Relaxed structures from a DFT study of one He atom in borophosphosilicate glass with three B and two P to 14 Si (modelled as Si28B6P4O75)

They can include metastable forms, forms that only their symmetry keeps from distorting, and reference structures, such as a clean host or a free molecule. Many lattices were held, and may come from another functional. Learned potentials proposed many of the starting structures, and made any amorphous part.

A cell of the film with one added He (6 B, 1 He, 75 O, 4 P and 28 Si atoms), relaxed in r2SCAN+rVV10:
114
Lattice="11.586 -0.1033 0.2494 -0.1051 11.793 0.2544 0.2481 0.2535 11.7058" pbc="T T T"
O 8.39 1.157 0.442
Si 7.294 2.362 0.423
He 4.207 4.087 0.408
O -0.023 9.663 0.434
Si 1.851 6.984 0.734
O 2.149 8.607 0.806
O 0.272 6.725 0.895
O 1.883 11.086 0.866
O 5.901 1.75 1.014
O 9.565 7.98 1.05
Si 5.422 10.31 1.206
O 7.774 3.597 1.326
O 7.017 10.634 1.258
B 5.947 7.659 1.355
O 5.186 8.772 1.626
O 0.08 0.923 1.661
O 9.574 5.431 1.802
Si 10.39 6.793 1.79
Si 1.443 0.105 1.926
O 2.712 6.271 1.907
O 2.581 1.172 2.27
Si 8.942 4.054 2.345
O 4.764 11.326 2.287
Si 5.529 0.987 2.392
O 10.021 2.852 2.391
O 6.153 6.787 2.383
O 9.354 0.258 2.94
Si 10.516 1.402 2.885
O 6.838 0.855 3.298
B 3.182 1.753 3.336
O 4.537 1.872 3.313
O 10.655 7.324 3.333
O 1.09 10.836 3.366
Si 2.727 6.259 3.53
O 8.272 4.304 3.79
Si 5.702 7.065 3.934
Si 8.123 0.22 3.992
O 1.405 7.151 3.957
O 4.089 6.916 4.078
O 2.556 4.81 4.177
O 11.005 1.572 4.444
O 2.492 2.245 4.396
P 11.485 6.579 4.435
O 6.076 8.549 4.409
O 11.284 5.136 4.459
B 1.487 10.552 4.637
O 6.522 6.029 4.841
O 7.736 10.515 4.762
Si 7.55 4.82 5.127
O 2.736 10.908 5.058
O 8.532 1.173 5.242
Si 2.816 3.607 5.214
Si 6.516 9.699 5.433
O 0.58 9.923 5.439
Si 10.005 1.624 5.722
O 4.352 3.742 5.693
O 11.104 7.355 5.719
O 5.286 10.731 5.669
O 6.722 3.599 5.773
B 5.501 3.158 6.165
O 8.677 5.287 6.214
Si 0.299 8.611 6.318
Si 3.792 10.759 6.286
O 9.992 3.038 6.46
O 1.818 3.588 6.491
O 10.496 0.512 6.819
O 6.991 9.029 6.827
O 1.679 8 6.853
O 3.707 0.208 7.03
O 5.469 2.119 7.043
O 3.592 9.389 7.1
Si 9.447 4.318 7.267
B 2.776 8.415 7.561
O 10.863 8.83 7.741
O 0.887 1.38 7.769
Si 4.361 1.371 7.944
Si 1.713 2.787 7.893
O 10.768 5.017 7.957
P 11.012 0.769 8.281
O 3.172 2.366 8.414
O 8.394 3.929 8.415
Si 7.253 9.342 8.386
O 8.701 10.051 8.574
O 3.102 7.779 8.709
O 0.883 3.703 8.94
O 5.835 4.453 8.921
O 1.055 6.131 8.907
Si 10.241 9.72 8.904
O 6.06 10.3 8.908
O 3.568 5.227 9.037
O 10.195 1.623 9.129
O 11.1 11.104 9.053
O 5.09 0.808 9.259
P 11.57 4.886 9.308
B 4.901 5.359 9.336
O 7.277 7.99 9.256
Si 2.564 6.453 9.442
Si 7.346 4.274 9.568
O 5.261 6.469 10.07
Si 5.866 11.392 10.086
O 7.711 5.665 10.332
O 10.41 8.899 10.285
O 2.02 10.136 10.325
Si 6.774 6.978 10.4
O 10.773 4.934 10.52
O 7.361 11.829 10.537
O 7.249 3.08 10.627
O 2.558 6.643 11.033
O 5.126 10.792 11.403
P 1.732 10.074 11.747
O 6.745 7.715 11.829
Si 10.345 9.43 11.805
O 9.528 10.804 11.797
Si 8.209 11.701 11.913

A cell of the film with one added He (6 B, 1 He, 75 O, 4 P and 28 Si atoms), relaxed in r2SCAN+rVV10:
114
Lattice="11.586 -0.1033 0.2494 -0.1051 11.793 0.2544 0.2481 0.2535 11.7058" pbc="T T T"
O 8.382 1.166 0.439
Si 7.287 2.371 0.416
O -0.022 9.664 0.449
Si 1.842 6.973 0.733
O 2.148 8.594 0.805
O 0.263 6.725 0.901
O 1.892 11.069 0.892
O 5.89 1.765 1.007
O 9.559 7.989 1.06
Si 5.42 10.318 1.201
O 7.771 3.605 1.318
B 5.944 7.667 1.349
O 7.014 10.642 1.256
O 5.185 8.781 1.624
O 0.075 0.91 1.663
O 9.567 5.436 1.805
Si 10.382 6.798 1.797
Si 1.437 0.095 1.942
O 2.705 6.255 1.901
O 2.569 1.167 2.285
Si 8.94 4.053 2.339
O 4.759 11.337 2.277
Si 5.52 0.998 2.383
O 10.02 2.85 2.374
O 6.15 6.792 2.375
O 9.343 0.261 2.93
Si 10.509 1.401 2.876
O 6.829 0.864 3.288
B 3.176 1.754 3.343
O 4.53 1.882 3.308
O 10.648 7.327 3.341
O 1.076 10.831 3.385
Si 2.721 6.251 3.525
O 8.273 4.291 3.787
Si 5.697 7.063 3.926
Si 8.112 0.223 3.982
O 1.401 7.147 3.95
O 4.085 6.907 4.069
O 2.546 4.804 4.174
O 10.995 1.575 4.436
O 2.492 2.238 4.411
P 11.482 6.576 4.436
O 6.064 8.546 4.409
O 11.278 5.134 4.456
B 1.475 10.547 4.654
O 7.723 10.516 4.746
O 6.521 6.024 4.827
Si 7.546 4.815 5.119
O 2.727 10.896 5.07
O 8.522 1.171 5.235
Si 2.811 3.608 5.218
Si 6.509 9.699 5.427
O 0.568 9.922 5.459
Si 9.996 1.621 5.714
O 4.346 3.754 5.697
O 11.108 7.347 5.726
O 5.28 10.731 5.667
O 6.716 3.598 5.77
B 5.494 3.164 6.166
O 8.673 5.285 6.205
Si 0.299 8.603 6.33
Si 3.789 10.755 6.293
O 9.985 3.034 6.455
O 1.812 3.594 6.493
O 10.487 0.504 6.806
O 6.992 9.033 6.819
O 1.689 7.999 6.85
O 3.704 0.206 7.033
O 5.459 2.125 7.042
O 3.601 9.386 7.113
Si 9.442 4.317 7.259
B 2.78 8.415 7.568
O 0.874 1.381 7.754
O 10.867 8.807 7.76
Si 4.354 1.373 7.945
Si 1.702 2.785 7.89
O 10.763 5.017 7.947
P 11.002 0.763 8.268
O 3.159 2.361 8.416
O 8.39 3.932 8.409
Si 7.248 9.341 8.38
O 8.701 10.037 8.576
O 3.096 7.779 8.718
O 0.87 3.7 8.935
O 5.831 4.459 8.912
O 1.049 6.128 8.896
Si 10.241 9.712 8.91
O 6.062 10.31 8.898
O 3.562 5.224 9.032
O 11.098 11.099 9.042
O 10.179 1.614 9.113
O 7.252 7.986 9.245
O 5.09 0.814 9.259
P 11.562 4.886 9.299
B 4.894 5.357 9.336
Si 2.555 6.448 9.439
Si 7.342 4.279 9.56
O 5.25 6.457 10.088
Si 5.868 11.397 10.08
O 7.706 5.67 10.326
O 10.412 8.905 10.298
O 2.017 10.145 10.337
Si 6.763 6.979 10.399
O 10.763 4.939 10.51
O 7.364 11.832 10.533
He 1.178 1.424 10.626
O 7.243 3.086 10.619
O 2.539 6.628 11.031
O 5.129 10.794 11.396
O 6.742 7.726 11.822
Si 10.345 9.438 11.817
P 1.732 10.071 11.76
O 9.532 10.816 11.805
Si 8.208 11.709 11.912

A cell of the film with one added He (6 B, 1 He, 75 O, 4 P and 28 Si atoms), relaxed in r2SCAN+rVV10:
114
Lattice="11.586 -0.1033 0.2494 -0.1051 11.793 0.2544 0.2481 0.2535 11.7058" pbc="T T T"
O 0.016 9.68 0.347
O 8.383 1.157 0.441
Si 7.275 2.352 0.408
Si 1.857 6.991 0.73
O 2.179 8.61 0.741
O 1.894 11.075 0.943
O 5.886 1.729 0.996
O 0.286 6.751 0.969
O 9.611 8.005 1.101
Si 5.431 10.297 1.2
O 7.733 3.592 1.315
O 7.026 10.623 1.26
B 5.942 7.641 1.363
O 0.102 1.005 1.63
O 5.187 8.761 1.619
O 9.568 5.405 1.719
Si 10.382 6.766 1.818
Si 1.476 0.215 1.926
O 2.738 6.289 1.896
O 2.641 1.291 2.164
Si 8.911 4.06 2.315
O 4.77 11.308 2.285
Si 5.548 0.964 2.383
O 9.977 2.851 2.391
O 6.127 6.772 2.398
He 0.461 9.03 2.667
O 9.396 0.232 2.925
Si 10.521 1.417 2.874
O 6.878 0.829 3.256
B 3.221 1.781 3.291
O 4.579 1.845 3.333
O 10.562 7.153 3.41
Si 2.717 6.231 3.52
O 1.116 11.102 3.476
O 8.262 4.369 3.755
O 1.363 7.068 3.944
Si 5.671 7.06 3.946
Si 8.152 0.183 3.965
O 2.57 4.766 4.138
O 4.059 6.906 4.096
O 11.003 1.593 4.434
O 2.508 2.215 4.362
O 6.04 8.548 4.409
P 11.462 6.488 4.506
O 11.291 5.047 4.625
O 7.749 10.477 4.724
B 1.5 10.628 4.684
O 6.492 6.031 4.862
Si 7.536 4.829 5.111
O 2.762 10.876 5.13
O 8.545 1.118 5.232
Si 2.82 3.573 5.193
Si 6.527 9.687 5.425
O 0.568 9.916 5.386
Si 10.007 1.605 5.715
O 6.723 3.58 5.725
O 4.351 3.715 5.682
O 5.324 10.746 5.683
O 11.128 7.34 5.758
B 5.509 3.147 6.15
O 8.66 5.283 6.205
Si 0.338 8.621 6.309
Si 3.842 10.754 6.33
O 9.951 3.014 6.452
O 1.821 3.546 6.469
O 10.527 0.504 6.813
O 1.746 8.047 6.811
O 7 9.009 6.816
O 3.745 0.21 7.06
O 5.495 2.134 7.056
O 3.68 9.385 7.16
Si 9.427 4.303 7.253
B 2.815 8.435 7.578
O 0.909 1.358 7.788
O 10.937 8.845 7.762
Si 1.727 2.772 7.887
O 10.753 4.993 7.939
Si 4.389 1.385 7.964
P 11.023 0.768 8.282
O 3.189 2.375 8.418
O 8.372 3.925 8.402
Si 7.256 9.335 8.374
O 8.716 10.022 8.54
O 3.066 7.801 8.746
O 0.891 3.701 8.917
O 5.818 4.46 8.917
O 1.041 6.13 8.861
Si 10.25 9.711 8.905
O 6.08 10.322 8.883
O 3.557 5.243 9.021
O 10.203 1.643 9.106
O 11.085 11.108 9.079
O 5.125 0.83 9.279
P 11.566 4.875 9.282
B 4.887 5.367 9.337
O 7.252 7.997 9.266
Si 2.536 6.451 9.434
Si 7.33 4.271 9.557
O 5.247 6.463 10.091
Si 5.89 11.394 10.081
O 7.702 5.661 10.321
O 10.379 8.885 10.29
O 2.121 10.27 10.329
Si 6.765 6.973 10.407
O 10.783 4.929 10.503
O 7.391 11.808 10.535
O 7.235 3.072 10.612
O 2.5 6.606 11.029
O 5.15 10.78 11.393
P 1.777 10.117 11.731
O 6.758 7.69 11.846
Si 10.362 9.429 11.808
O 9.548 10.806 11.822
Si 8.222 11.694 11.921

A cell of the film with one added He (6 B, 1 He, 75 O, 4 P and 28 Si atoms), relaxed in r2SCAN+rVV10:
114
Lattice="11.5217 0.0742 -0.0318 0.0749 11.6752 -0.374 -0.0308 -0.3733 11.58" pbc="T T T"
O 1.987 3.344 0.222
Si 8.487 8.105 0.244
O 4.169 7.694 0.298
O 3.748 10.424 0.327
O 6.302 11.062 0.26
Si 7.16 0.699 0.391
Si 3.57 3.644 0.381
O 1.837 6.612 0.368
Si 0.276 0.736 0.468
O 3.883 5.229 0.548
O 9.168 9.54 0.474
O 11.136 11.284 0.834
P 3.329 6.654 0.861
O 8.602 0.444 1.062
O 9.468 5.098 1.084
O 6.464 1.955 1.164
Si 5.03 10.768 1.224
Si 9.602 10.902 1.203
B 1.128 3.179 1.284
O 0.368 2.057 1.399
O 4.072 2.958 1.748
O 8.26 7.389 1.685
Si 5.249 1.982 2.238
O 1.092 4.131 2.259
Si 8.813 5.974 2.277
He 1.36 9.158 2.315
O 4.66 0.489 2.404
O 3.143 6.706 2.426
O 5.424 9.677 2.358
O 9.474 10.738 2.802
O 7.536 5.211 2.92
O 10.001 6.253 3.329
O 5.276 5.549 3.425
O 5.731 2.534 3.691
Si 3.761 5.943 3.735
B 6.583 5.859 3.664
B 5.306 9.778 3.722
Si 1.442 3.993 3.833
O 2.899 4.64 4.088
Si 10.304 11.057 4.147
O 11.372 0.466 4.159
O 1.557 2.429 4.199
O 4.178 10.345 4.251
O 6.951 6.828 4.536
O 6.293 9.342 4.546
O 0.335 4.78 4.697
O 10.991 9.704 4.728
Si 10.543 5.796 4.774
Si 0.963 1.19 5.037
O 3.59 6.973 5.011
O 6.928 0.961 5.152
P 5.765 2.026 5.169
O 8.723 8.593 5.238
O 4.458 1.194 5.317
Si 7.165 8.217 5.294
Si 3.74 11.486 5.29
O 2.114 0.151 5.451
O 9.362 4.969 5.488
O 10.938 7.151 5.574
O 9.254 -0.042 5.675
Si 10.268 8.617 5.69
Si 8.185 1.026 6.232
O 8.806 2.503 6.211
O 5.937 3.06 6.173
O 0.249 1.789 6.351
O 5.282 5.728 6.469
P 4.122 6.609 6.455
Si 9.18 3.976 6.752
O 4.002 11.037 6.809
O 6.807 8.177 6.88
O 4.417 8.003 7.1
O 2.883 6.026 7.221
O 10.417 9.089 7.224
O 1.751 3.676 7.399
Si 0.371 2.876 7.521
O 10.646 3.955 7.478
O 7.598 0.522 7.633
O 8.095 4.636 7.723
B 5.723 8.018 7.679
Si 2.741 4.688 8.165
O 4.124 3.952 8.442
O 10.903 -0.164 8.511
Si 10.256 10.062 8.476
O 6.033 10.676 8.468
Si 4.536 -0.241 8.624
O 4.787 1.358 8.598
Si 7.485 11.403 8.646
O 8.706 10.336 8.849
O 9.411 1.837 8.934
O 0.408 1.994 8.923
O 5.792 7.879 9.011
Si 4.971 2.829 9.229
Si 7.535 4.515 9.225
P 10.678 1.201 9.263
O 6.5 3.288 9.35
O 3.589 10.976 9.406
O 2.098 5.141 9.569
O 6.802 5.873 9.695
O 11.1 9.465 9.708
O 0.524 7.245 9.863
B 6.578 7.202 9.898
B 0.677 8.595 9.955
O 8.819 4.297 10.189
O 1.896 9.114 10.259
O 7.277 0.598 10.388
Si 1.054 5.885 10.533
O 4.342 2.694 10.72
Si 2.763 10.415 10.668
O 10.82 0.868 10.76
O 11.332 4.971 10.802
O 9.465 6.767 10.991
O 7.105 7.887 10.958
Si 9.758 5.172 11.14
O 1.69 -0.078 11.527

A cell of the film with one added He (6 B, 1 He, 75 O, 4 P and 28 Si atoms), relaxed in r2SCAN+rVV10:
114
Lattice="11.5217 0.0742 -0.0318 0.0749 11.6752 -0.374 -0.0308 -0.3733 11.58" pbc="T T T"
O 1.988 3.344 0.223
Si 8.487 8.106 0.243
O 4.169 7.694 0.296
O 3.751 10.424 0.325
O 6.305 11.063 0.26
Si 7.162 0.7 0.389
Si 3.571 3.646 0.382
O 1.837 6.614 0.367
Si 0.279 0.734 0.467
O 9.17 9.54 0.474
O 3.882 5.231 0.552
O 11.14 11.282 0.833
P 3.328 6.657 0.86
O 8.606 0.444 1.057
O 9.466 5.098 1.082
O 6.468 1.956 1.163
Si 5.032 10.77 1.223
Si 9.604 10.902 1.201
B 1.127 3.178 1.283
O 0.369 2.055 1.398
O 4.075 2.959 1.747
O 8.26 7.389 1.683
Si 5.253 1.983 2.237
O 1.087 4.131 2.258
Si 8.811 5.973 2.275
O 4.664 0.49 2.403
O 3.14 6.713 2.425
O 5.426 9.679 2.358
O 9.474 10.744 2.8
O 7.532 5.213 2.917
He 9.342 2.684 3.186
O 9.999 6.25 3.328
O 5.273 5.554 3.423
O 5.736 2.536 3.689
Si 3.758 5.948 3.733
B 6.58 5.861 3.662
B 5.305 9.78 3.721
Si 1.44 3.995 3.831
O 2.896 4.644 4.084
Si 10.306 11.058 4.145
O 11.377 0.464 4.159
O 1.558 2.431 4.197
O 4.178 10.349 4.248
O 6.95 6.829 4.534
O 6.291 9.344 4.547
O 0.333 4.779 4.697
O 10.99 9.702 4.722
Si 10.54 5.795 4.773
Si 0.964 1.192 5.037
O 3.587 6.975 5.011
O 6.933 0.963 5.15
P 5.77 2.028 5.167
O 8.722 8.596 5.236
O 4.463 1.197 5.316
Si 7.164 8.219 5.293
Si 3.744 11.49 5.289
O 2.118 0.157 5.455
O 9.36 4.968 5.487
O 10.935 7.15 5.573
O 9.259 -0.04 5.674
Si 10.266 8.617 5.687
Si 8.188 1.026 6.231
O 8.808 2.504 6.216
O 5.942 3.062 6.171
O 0.248 1.792 6.349
O 5.281 5.729 6.466
P 4.121 6.61 6.454
Si 9.179 3.977 6.754
O 4.006 11.039 6.807
O 6.807 8.176 6.879
O 4.417 8.003 7.1
O 2.882 6.027 7.222
O 10.416 9.09 7.22
O 1.751 3.678 7.399
Si 0.37 2.878 7.521
O 10.647 3.958 7.48
O 7.6 0.519 7.631
O 8.094 4.639 7.723
B 5.723 8.018 7.679
Si 2.742 4.689 8.165
O 4.124 3.953 8.441
O 10.905 -0.163 8.508
Si 10.257 10.062 8.473
O 6.035 10.676 8.468
Si 4.539 -0.24 8.623
O 4.789 1.359 8.599
Si 7.487 11.402 8.645
O 8.708 10.336 8.849
O 9.412 1.835 8.936
O 0.408 1.995 8.922
O 5.792 7.879 9.011
Si 4.971 2.83 9.229
Si 7.535 4.517 9.225
P 10.679 1.2 9.261
O 6.501 3.289 9.35
O 3.591 10.976 9.404
O 2.1 5.141 9.57
O 6.801 5.874 9.697
O 11.103 9.465 9.704
O 0.526 7.245 9.86
B 6.579 7.203 9.898
B 0.679 8.595 9.952
O 8.82 4.297 10.187
O 1.899 9.114 10.256
O 7.279 0.599 10.387
Si 1.054 5.886 10.532
O 4.343 2.698 10.721
Si 2.766 10.415 10.666
O 10.823 0.865 10.759
O 11.333 4.972 10.801
O 9.465 6.767 10.99
O 7.105 7.889 10.957
Si 9.758 5.173 11.138
O 1.693 -0.078 11.526

A cell of the film with one added He (6 B, 1 He, 75 O, 4 P and 28 Si atoms), relaxed in r2SCAN+rVV10:
114
Lattice="11.5217 0.0742 -0.0318 0.0749 11.6752 -0.374 -0.0308 -0.3733 11.58" pbc="T T T"
O 1.989 3.345 0.223
Si 8.489 8.106 0.245
O 4.169 7.697 0.297
O 3.752 10.428 0.321
O 6.306 11.066 0.26
Si 7.163 0.703 0.39
Si 3.572 3.648 0.382
O 1.836 6.616 0.368
Si 0.278 0.735 0.466
O 9.171 9.541 0.474
O 3.882 5.233 0.552
O 11.14 11.283 0.833
P 3.328 6.659 0.861
O 8.607 0.446 1.06
O 9.468 5.098 1.083
O 6.468 1.958 1.164
Si 5.032 10.772 1.221
Si 9.604 10.903 1.202
B 1.128 3.179 1.283
O 0.368 2.056 1.396
O 4.075 2.962 1.748
O 8.262 7.39 1.684
Si 5.253 1.985 2.238
O 1.089 4.131 2.259
Si 8.813 5.973 2.275
O 4.663 0.492 2.401
O 3.14 6.714 2.426
O 5.424 9.68 2.356
O 9.476 10.742 2.801
O 7.534 5.212 2.916
O 10 6.251 3.328
O 5.273 5.552 3.42
O 5.736 2.537 3.69
Si 3.759 5.948 3.733
B 6.58 5.86 3.66
B 5.302 9.78 3.719
Si 1.441 3.995 3.832
O 2.897 4.644 4.086
Si 10.306 11.059 4.147
O 11.375 0.467 4.16
O 1.559 2.431 4.198
O 4.175 10.349 4.245
O 6.948 6.829 4.531
O 6.287 9.343 4.546
O 0.335 4.781 4.698
O 10.992 9.705 4.727
Si 10.542 5.797 4.774
Si 0.964 1.193 5.038
O 3.592 6.975 5.011
O 6.93 0.962 5.152
P 5.767 2.028 5.168
O 8.722 8.595 5.224
O 4.46 1.198 5.312
Si 7.164 8.219 5.288
Si 3.743 11.49 5.287
O 2.116 0.155 5.457
O 9.361 4.969 5.488
O 10.935 7.152 5.574
O 9.256 -0.04 5.674
Si 10.263 8.618 5.686
Si 8.186 1.026 6.231
O 8.807 2.504 6.212
O 5.94 3.06 6.173
O 0.248 1.793 6.35
O 5.284 5.725 6.466
P 4.126 6.609 6.454
Si 9.18 3.977 6.753
He 1.772 9.009 6.772
O 4.013 11.04 6.804
O 6.814 8.177 6.876
O 4.425 8.002 7.099
O 2.886 6.028 7.223
O 10.4 9.089 7.22
O 1.751 3.679 7.4
Si 0.371 2.879 7.522
O 10.646 3.958 7.48
O 7.599 0.521 7.632
O 8.095 4.638 7.722
B 5.73 8.018 7.677
Si 2.743 4.69 8.166
O 4.125 3.953 8.441
O 10.904 -0.164 8.506
Si 10.254 10.062 8.473
O 6.036 10.679 8.472
Si 4.539 -0.239 8.622
O 4.788 1.36 8.6
Si 7.486 11.406 8.648
O 9.412 1.836 8.933
O 0.409 1.994 8.922
O 8.707 10.34 8.855
O 5.801 7.881 9.008
Si 4.972 2.831 9.23
Si 7.537 4.516 9.226
P 10.679 1.199 9.26
O 6.502 3.289 9.351
O 3.588 10.975 9.398
O 2.102 5.141 9.571
O 6.804 5.874 9.698
O 11.103 9.464 9.701
O 0.526 7.245 9.858
B 6.583 7.203 9.898
B 0.679 8.595 9.95
O 8.822 4.297 10.187
O 1.899 9.113 10.256
O 7.279 0.604 10.389
Si 1.055 5.886 10.532
O 4.343 2.699 10.721
Si 2.765 10.415 10.663
O 10.821 0.864 10.757
O 11.335 4.973 10.802
O 9.468 6.768 10.991
O 7.108 7.889 10.958
Si 9.76 5.173 11.139
O 1.692 -0.077 11.524

A cell of the film with one added He (6 B, 1 He, 75 O, 4 P and 28 Si atoms), relaxed in r2SCAN+rVV10:
114
Lattice="11.5217 0.0742 -0.0318 0.0749 11.6752 -0.374 -0.0308 -0.3733 11.58" pbc="T T T"
O 1.991 3.343 0.208
Si 8.491 8.104 0.226
O 6.307 11.066 0.244
O 1.835 6.613 0.347
O 4.167 7.697 0.278
O 3.753 10.429 0.304
Si 0.28 0.733 0.447
Si 7.165 0.703 0.375
Si 3.574 3.647 0.365
O 3.882 5.233 0.533
O 9.173 9.539 0.455
P 3.327 6.658 0.841
O 11.142 11.28 0.812
O 8.609 0.444 1.044
O 9.469 5.095 1.063
O 6.472 1.958 1.151
Si 5.033 10.772 1.204
Si 9.607 10.9 1.184
B 1.129 3.176 1.267
O 0.369 2.053 1.379
O 4.079 2.963 1.732
O 8.264 7.387 1.665
Si 5.255 1.986 2.223
O 1.088 4.128 2.243
Si 8.813 5.97 2.256
O 5.423 9.68 2.339
O 4.664 0.493 2.386
O 3.137 6.713 2.406
O 9.481 10.739 2.783
O 7.532 5.21 2.895
O 10 6.246 3.309
O 5.271 5.555 3.398
B 6.579 5.861 3.638
O 5.735 2.537 3.677
Si 3.757 5.948 3.713
B 5.297 9.778 3.701
Si 1.442 3.993 3.817
O 11.379 0.464 4.143
O 2.898 4.643 4.067
Si 10.309 11.057 4.129
O 1.562 2.43 4.184
O 4.168 10.346 4.226
O 6.949 6.83 4.508
O 6.28 9.342 4.531
O 0.335 4.779 4.681
O 10.995 9.704 4.711
Si 10.541 5.794 4.756
Si 0.964 1.192 5.024
O 3.587 6.975 4.992
O 6.931 0.958 5.134
P 5.768 2.023 5.154
O 8.721 8.599 5.198
O 4.46 1.193 5.295
Si 7.164 8.219 5.266
Si 3.743 11.486 5.272
O 2.115 0.158 5.454
O 9.36 4.967 5.47
O 10.93 7.151 5.556
O 9.258 -0.041 5.656
Si 10.261 8.617 5.666
Si 8.187 1.024 6.214
O 8.806 2.503 6.195
O 5.94 3.051 6.163
O 0.239 1.798 6.329
O 5.28 5.716 6.435
P 4.127 6.605 6.432
Si 9.178 3.976 6.736
O 4.024 11.03 6.786
O 6.82 8.171 6.856
He 1.788 8.962 6.854
O 4.431 7.996 7.078
O 2.888 6.027 7.205
O 10.393 9.088 7.202
O 1.748 3.68 7.378
Si 0.367 2.881 7.503
O 10.643 3.96 7.465
O 7.6 0.517 7.615
O 8.092 4.637 7.704
B 5.736 8.013 7.656
Si 2.743 4.687 8.146
O 4.124 3.947 8.42
O 10.906 -0.167 8.487
Si 10.255 10.061 8.456
O 6.039 10.677 8.462
Si 4.542 -0.245 8.606
O 4.786 1.354 8.584
Si 7.489 11.407 8.634
O 8.71 10.342 8.844
O 9.413 1.832 8.913
O 0.409 1.993 8.902
O 5.806 7.877 8.988
P 10.681 1.198 9.241
Si 4.971 2.827 9.211
Si 7.535 4.513 9.208
O 6.501 3.285 9.331
O 3.587 10.968 9.378
O 2.102 5.136 9.552
O 6.802 5.869 9.684
O 11.106 9.461 9.681
O 0.528 7.241 9.836
B 6.585 7.2 9.88
B 0.681 8.591 9.932
O 8.821 4.294 10.168
O 1.899 9.108 10.244
O 7.281 0.606 10.374
Si 1.055 5.882 10.511
Si 2.765 10.412 10.646
O 10.823 0.864 10.738
O 4.343 2.699 10.703
O 11.334 4.969 10.781
O 7.109 7.887 10.939
O 9.468 6.764 10.971
Si 9.76 5.17 11.119
O 1.693 -0.079 11.504

A cell of the film with one added He (6 B, 1 He, 75 O, 4 P and 28 Si atoms), relaxed in r2SCAN+rVV10:
114
Lattice="11.5217 0.0742 -0.0318 0.0749 11.6752 -0.374 -0.0308 -0.3733 11.58" pbc="T T T"
O 2.012 3.333 0.229
O 4.186 7.686 0.31
Si 8.511 8.095 0.255
O 3.785 10.416 0.318
O 6.337 11.052 0.264
Si 7.191 0.691 0.396
Si 3.595 3.635 0.39
O 1.857 6.599 0.385
Si 0.302 0.723 0.477
O 9.191 9.531 0.482
O 3.906 5.22 0.562
O 11.162 11.273 0.843
P 3.35 6.644 0.875
O 8.631 0.437 1.074
O 9.488 5.086 1.094
O 6.491 1.947 1.165
Si 5.061 10.758 1.222
Si 9.627 10.891 1.212
B 1.153 3.167 1.292
O 0.394 2.045 1.407
O 8.284 7.379 1.695
O 4.098 2.947 1.756
He 1.685 9.405 2.14
Si 5.277 1.971 2.24
O 1.118 4.12 2.267
Si 8.836 5.963 2.287
O 4.689 0.477 2.404
O 3.167 6.697 2.44
O 5.451 9.665 2.357
O 9.501 10.723 2.811
O 7.559 5.201 2.93
O 10.025 6.241 3.338
O 5.299 5.538 3.44
O 5.765 2.52 3.691
B 6.607 5.848 3.678
Si 3.784 5.933 3.749
B 5.337 9.768 3.72
Si 1.467 3.981 3.841
O 2.922 4.628 4.099
O 11.397 0.452 4.169
O 1.582 2.416 4.205
Si 10.331 11.041 4.157
O 4.213 10.337 4.252
O 6.976 6.816 4.549
O 6.327 9.332 4.541
O 0.359 4.766 4.704
O 11.019 9.689 4.736
Si 10.567 5.783 4.782
Si 0.991 1.176 5.044
O 3.614 6.961 5.026
O 6.954 0.949 5.16
P 5.794 2.017 5.171
O 8.752 8.581 5.247
O 4.485 1.189 5.318
Si 7.192 8.209 5.3
Si 3.772 11.477 5.29
O 2.145 0.137 5.451
O 9.386 4.955 5.495
O 10.963 7.135 5.585
O 9.28 -0.059 5.684
Si 10.295 8.602 5.699
Si 8.211 1.011 6.238
O 8.834 2.488 6.217
O 5.965 3.055 6.17
O 0.282 1.774 6.361
O 5.308 5.723 6.489
P 4.147 6.602 6.47
Si 9.206 3.961 6.759
O 4.036 11.03 6.809
O 6.829 8.178 6.885
O 4.44 7.997 7.111
O 2.907 6.019 7.237
O 10.445 9.075 7.233
O 1.776 3.667 7.412
Si 0.398 2.863 7.53
O 10.673 3.941 7.484
O 7.623 0.51 7.64
O 8.121 4.62 7.73
B 5.748 8.014 7.687
Si 2.765 4.68 8.179
O 10.929 -0.176 8.519
O 4.149 3.945 8.453
Si 10.282 10.049 8.484
O 6.057 10.67 8.481
Si 4.561 -0.248 8.627
O 4.811 1.351 8.605
Si 7.512 11.391 8.654
O 9.438 1.825 8.941
O 0.435 1.982 8.932
O 8.731 10.322 8.854
O 5.822 7.873 9.018
Si 4.995 2.821 9.239
Si 7.561 4.505 9.232
P 10.705 1.188 9.271
O 6.525 3.278 9.36
O 3.607 10.97 9.402
O 2.123 5.13 9.584
O 6.829 5.864 9.699
O 11.124 9.452 9.717
O 0.549 7.233 9.877
B 6.606 7.193 9.904
B 0.702 8.583 9.964
O 8.844 4.287 10.197
O 1.922 9.103 10.262
O 7.312 0.589 10.395
Si 1.077 5.873 10.547
O 4.367 2.686 10.73
Si 2.789 10.405 10.668
O 10.846 0.855 10.768
O 11.356 4.959 10.815
O 9.489 6.756 11.002
O 7.129 7.875 10.967
Si 9.781 5.161 11.15
O 1.717 -0.091 11.538
